Relaxed structures: Ta5Ga2Si

One point defect at a time was put into Ta5Ga2Si: Si vacancy; Ga-on-Si antisite. The perfect cell has 32 atoms. Its lattice was held, and the atoms relaxed.

Ta5Ga2Si (Fmmm), relaxed in r2SCAN (VASP):
{"group": "Fmmm", "cell": {"a": 9.36, "b": 9.36, "c": 11.96}, "sites": [["Ga", "8g", 0.1318, 0, 0], ["Ga", "8h", 0, 0.132, 0.5], ["Si", "8f", 0.25, 0.25, 0.25], ["Ta", "8e", 0.25, 0.25, 0], ["Ta", "16m", 0, 0.1648, 0.1544], ["Ta", "16n", 0.1648, 0, 0.3457]]}

Ta5Ga2Si (started in Fmmm), relaxed in PBEsol (GPAW) (doubtful: it relaxed to a cell whose proportions differ from the given one's by over 8%):
{"group": "I4/mcm", "cell": {"a": 6.61, "c": 11.893}, "sites": [["Ga", "8h", 0.1332, 0.3668, 0], ["Si", "4a", 0, 0, 0.25], ["Ta", "4c", 0, 0, 0], ["Ta", "16l", 0.1639, 0.3361, 0.3446]]}

A neutral Si vacancy in Ta5Ga2Si (Fmmm), 32-atom cell, relaxed in r2SCAN (VASP):
{"group": "C222", "cell": {"a": 9.36, "b": 11.96, "c": 9.36}, "sites": [["Ga", "4k", 0.25, 0.25, 0.6211], ["Ga", "4k", 0.25, 0.25, 0.8868], ["Ga", "8l", 0.1171, 0.2509, 0.2484], ["Si", "2a", 0, 0, 0], ["Si", "2c", 0, 0.5, 0.5], ["Si", "2d", 0, 0, 0.5], ["Ta", "4g", 0, 0.2416, 0], ["Ta", "4h", 0, 0.2509, 0.5], ["Ta", "8l", 0.0863, 0.0943, 0.7492], ["Ta", "8l", 0.0866, 0.4077, 0.751], ["Ta", "8l", 0.2487, 0.0964, 0.4164], ["Ta", "8l", 0.2493, 0.409, 0.0893]]}

A neutral Si vacancy in Ta5Ga2Si (Fmmm), 32-atom cell, relaxed in PBEsol (GPAW) (doubtful: it relaxed to a cell whose proportions differ from the given one's by over 8%):
{"group": "C222", "cell": {"a": 9.348, "b": 11.893, "c": 9.348}, "sites": [["Ga", "4k", 0.25, 0.25, 0.62], ["Ga", "4k", 0.25, 0.25, 0.8881], ["Ga", "8l", 0.1159, 0.2509, 0.2484], ["Si", "2a", 0, 0, 0], ["Si", "2c", 0, 0.5, 0.5], ["Si", "2d", 0, 0, 0.5], ["Ta", "4g", 0, 0.2428, 0], ["Ta", "4h", 0, 0.251, 0.5], ["Ta", "8l", 0.0869, 0.0936, 0.7493], ["Ta", "8l", 0.0878, 0.4088, 0.7518], ["Ta", "8l", 0.2487, 0.0956, 0.4156], ["Ta", "8l", 0.2489, 0.4102, 0.0902]]}

A neutral Ga-on-Si antisite in Ta5Ga2Si (Fmmm), 32-atom cell, relaxed in r2SCAN (VASP):
{"group": "C222", "cell": {"a": 9.36, "b": 11.96, "c": 9.36}, "sites": [["Ga", "2b", 0, 0.5, 0], ["Ga", "4k", 0.25, 0.25, 0.6175], ["Ga", "4k", 0.25, 0.25, 0.8822], ["Ga", "8l", 0.1178, 0.2511, 0.25], ["Si", "2a", 0, 0, 0], ["Si", "2c", 0, 0.5, 0.5], ["Si", "2d", 0, 0, 0.5], ["Ta", "4g", 0, 0.2494, 0], ["Ta", "4h", 0, 0.2501, 0.5], ["Ta", "8l", 0.0849, 0.0956, 0.75], ["Ta", "8l", 0.0862, 0.4045, 0.7463], ["Ta", "8l", 0.2459, 0.0957, 0.0861], ["Ta", "8l", 0.2496, 0.0953, 0.4147]]}

A neutral Ga-on-Si antisite in Ta5Ga2Si (Fmmm), 32-atom cell, relaxed in PBEsol (GPAW) (doubtful: it relaxed to a cell whose proportions differ from the given one's by over 8%):
{"group": "C222", "cell": {"a": 9.348, "b": 11.893, "c": 9.348}, "sites": [["Ga", "2b", 0, 0.5, 0], ["Ga", "4k", 0.25, 0.25, 0.6164], ["Ga", "4k", 0.25, 0.25, 0.8834], ["Ga", "8l", 0.1165, 0.2513, 0.25], ["Si", "2a", 0, 0, 0], ["Si", "2c", 0, 0.5, 0.5], ["Si", "2d", 0, 0, 0.5], ["Ta", "4g", 0, 0.2492, 0], ["Ta", "4h", 0, 0.2501, 0.5], ["Ta", "8l", 0.0857, 0.0947, 0.75], ["Ta", "8l", 0.0875, 0.4057, 0.7463], ["Ta", "8l", 0.2458, 0.0946, 0.0872], ["Ta", "8l", 0.2494, 0.0944, 0.4139]]}
